Relaxed crystal structures

Fe7Co (R-3m), relaxed in r2SCAN:
{"group": "R-3m", "cell": {"a": 4.032, "c": 19.74}, "sites": [["Fe", "6c", 0, 0, 0.1237], ["Fe", "6c", 0, 0, 0.2485], ["Fe", "6c", 0, 0, 0.3737], ["Co", "3a", 0, 0, 0], ["Fe", "3b", 0, 0, 0.5]]}

Fe8Co2Si (C2/m), relaxed in r2SCAN:
{"group": "C2/m", "cell": {"a": 8.55, "b": 3.985, "c": 7.374, "beta": 93.75}, "sites": [["Si", "2a", 0, 0, 0], ["Fe", "4i", 0.1847, 0, 0.2725], ["Fe", "4i", 0.3624, 0, 0.5476], ["Co", "4i", 0.5453, 0, 0.818], ["Fe", "4i", 0.721, 0, 0.0873], ["Fe", "4i", 0.9113, 0, 0.3577]]}

Fe2CoCu (I4/mmm), relaxed in r2SCAN:
{"group": "I4/mmm", "cell": {"a": 3.68, "c": 6.8}, "sites": [["Fe", "4d", 0, 0.5, 0.25], ["Co", "2a", 0, 0, 0], ["Cu", "2b", 0, 0, 0.5]]}
